Trigonal Cs4BeSb2 from first principles

Cs4BeSb2 was modelled from Cs4BeAs2 (R-3m; itself a constructed crystal) by replacing As by Sb.

Method
Structure relaxed by r2SCAN in our DFT code. Also run on that structure: the hybrid HSE06 (our DFT code). Relaxed separately: PBEsol (our DFT code) and the machine-learned potential PET-OMat-S.

Computing times, on virtual CPUs of a shared Intel Xeon server
Method | k-points | One run
r2SCAN (our DFT code) | 5×5×5 | 84 s on 1 CPU
PBEsol (our DFT code) | 5×5×5 | 48 s on 1 CPU
LAK (VASP) | 5×5×5 | not given
v2-sregTM (VASP) | 5×5×5 | not given
HSE06 (our DFT code) | 3×3×3 | 90 s on 1 CPU
DD-RSH-CAM (our DFT code) | 3×3×3 | 2.2 min on 1 CPU
PET-OMat-S | n/a | under 1 s on 1 CPU
One run is the wall time to compute the 7-atom cell from scratch, at fixed geometry with those k-points, plus any analysis of its bands, orbitals and charges, which differs between methods. One run of DD-RSH-CAM (our DFT code) leaves out the run for its permittivity.

Spin-orbit coupling is left out of the properties listed below, though the crystal holds Sb.

Properties
Band gap (eV): r2SCAN gives 1.42, HSE06 gives 1.62, PBEsol gives 1.10
Formation energy (eV/atom): r2SCAN gives −0.528, PBEsol gives −0.370, PET-OMat-S gives −0.363
Volume per atom (Å³): r2SCAN gives 50.88, PBEsol gives 48.06, PET-OMat-S gives 51.88
Mean static permittivity: r2SCAN gives 7.9, PBEsol gives 8.6
Bulk modulus (GPa): PBEsol gives 12, PET-OMat-S gives 10
Harmonic-mean electron mass (m_e): r2SCAN gives 0.333, PBEsol gives 0.290
Harmonic-mean hole mass (m_e): r2SCAN gives 1.42, PBEsol gives 1.15

In r2SCAN the gap is indirect; the valence edge is mainly Sb p; the conduction edge is mainly Cs s and Sb s. The hybrid DD-RSH-CAM in our DFT code disagrees on the band gap, giving 2.20 eV.

Stability
At 0 K, r2SCAN finds no imaginary vibration at the zone centre.

Structure
The crystal is trigonal (R-3m). Its primitive cell in extended XYZ format, in Å:
7
Lattice="-6.4671 0 0 3.2336 -5.6007 0 3.2336 1.8669 9.8322" pbc="T T T"
Be 0 0 0
Sb 0 0 2.274
Sb 0 -3.734 7.558
Cs 0 0 6.132
Cs 0 -3.734 3.7
Cs -3.234 -1.867 0.933
Cs 3.234 -1.867 8.9